Relaxed structures from a DFT study of a free-standing (110) film of 8 cation layers cut from polar orthorhombic (Pca21) HfO2; polar axis c, bare

They can include metastable forms, forms that only their symmetry keeps from distorting, and reference structures, such as a clean host or a free molecule. Many lattices were held, and may come from another functional. Learned potentials proposed many of the starting structures, and made any amorphous part.

A film (16 Hf and 32 O atoms), relaxed in r2SCAN+rVV10:
48
Lattice="5.0381 0 0 0 7.2419 0 0 0 27" pbc="T T F"
O 2.9 0.874 7.024
O 0.049 5.259 7
O 2.48 5.348 7.173
Hf 1.245 3.672 7.439
O 0.42 1.769 7.545
Hf 1.324 7.008 7.473
O 3.049 3.27 8.314
Hf 3.781 5.224 8.734
Hf 3.753 1.428 8.771
O 5.028 6.91 9.101
O 0.526 4.081 9.2
O 2.489 6.955 9.203
O 5.036 1.809 10.566
O 3.085 4.632 10.608
O 2.514 1.894 10.676
Hf 1.239 0.105 10.881
Hf 1.277 3.551 11.039
O 0.572 5.515 11.475
O 3.094 7.023 11.898
Hf 3.781 1.718 12.378
Hf 3.776 5.215 12.506
O 0 3.393 12.717
O 0.57 0.676 12.774
O 2.522 3.493 12.803
O 3.089 1.155 14.224
O 0.003 5.581 14.196
O 2.518 5.681 14.28
Hf 1.257 3.859 14.492
Hf 1.262 0.114 14.62
O 0.573 2.051 15.098
O 3.092 3.559 15.521
Hf 3.795 5.523 15.959
Hf 3.758 1.727 16.117
O 5.032 7.18 16.321
O 2.517 0.023 16.433
O 0.566 4.442 16.39
O 5.007 2.12 17.794
O 3.045 4.993 17.798
O 2.509 2.164 17.897
Hf 1.234 0.405 18.227
Hf 1.263 3.851 18.263
O 0.529 5.805 18.683
O 2.942 0.063 19.45
Hf 3.842 2.067 19.525
Hf 3.764 5.402 19.558
O 4.999 3.726 19.824
O 0.382 0.961 19.974
O 2.569 3.815 20
